Relaxed point defects in Se3Yb4Sb2Al2 (R-3m)

Each is one defect in a periodic cell, named by the atoms that it adds and removes. Nearby atoms may have rearranged, and its site needn't be the most stable one. Unless it was free, the lattice is the bulk crystal's, which may come from another functional.

One Se vacancy (Al14Sb14Se20Yb28), relaxed in r2SCAN:
76
Lattice="8.4191 7.2912 0 -10.5239 3.6456 0 -21.0478 4.8608 18.813" pbc="T T T"
Yb -2.13 1.214 1.631
Yb -0.038 4.836 1.63
Yb -8.472 4.861 1.63
Yb -4.247 4.851 1.615
Yb -6.354 8.497 1.615
Yb -2.144 8.5 1.615
Yb 2.065 8.498 1.613
Se -4.249 2.421 3.278
Se -6.354 6.066 3.278
Se -2.143 6.067 3.278
Se 2.065 6.067 3.278
Se -4.249 9.713 3.278
Se -0.039 9.713 3.278
Yb -6.357 3.636 4.919
Yb -10.563 3.667 4.894
Yb -12.641 7.266 4.893
Yb -8.486 7.266 4.894
Yb -4.249 7.281 4.919
Yb -0.038 7.28 4.918
Yb -6.353 10.93 4.919
Sb -4.237 4.845 6.936
Sb -6.366 8.49 6.936
Sb -2.145 8.511 6.937
Sb -12.665 4.852 6.951
Sb -8.461 4.853 6.95
Sb -10.564 8.495 6.951
Sb -8.459 12.143 6.955
Al -18.985 6.067 8.087
Al -14.772 6.069 8.087
Al -10.564 6.067 8.093
Al -6.344 6.062 8.077
Al -12.669 9.723 8.077
Al -8.458 9.71 8.087
Al -4.258 9.706 8.077
Al -18.983 6.068 10.646
Al -14.772 6.066 10.645
Al -16.876 9.711 10.638
Al -12.669 9.715 10.638
Al -8.46 9.711 10.645
Al -4.252 9.711 10.638
Al -10.563 6.067 10.65
Sb -14.773 3.636 11.78
Sb -21.091 7.28 11.78
Sb -16.878 7.283 11.78
Sb -12.669 7.286 11.78
Sb -8.455 7.28 11.78
Sb -14.774 10.928 11.779
Sb -10.565 10.928 11.78
Yb -16.878 4.852 13.82
Yb -23.192 8.499 13.82
Yb -18.984 8.496 13.82
Yb -14.773 8.498 13.821
Yb -10.562 8.497 13.82
Yb -16.877 12.144 13.821
Yb -12.669 12.143 13.822
Se -23.193 6.069 15.465
Se -18.983 6.066 15.465
Se -25.297 9.713 15.464
Se -21.086 9.713 15.464
Se -16.878 9.713 15.465
Se -12.667 9.713 15.465
Se -18.982 13.358 15.466
Yb -25.299 7.284 17.131
Yb -21.087 7.282 17.13
Yb -16.877 7.282 17.128
Yb -23.191 10.928 17.129
Yb -18.979 10.93 17.13
Yb -14.773 10.928 17.128
Yb -21.087 14.57 17.131
Se -27.412 8.504 18.786
Se -23.188 8.495 18.787
Se -18.984 8.497 18.784
Se -25.296 12.143 18.778
Se -21.086 12.131 18.786
Se -16.867 12.149 18.786
Se -12.667 12.147 18.786
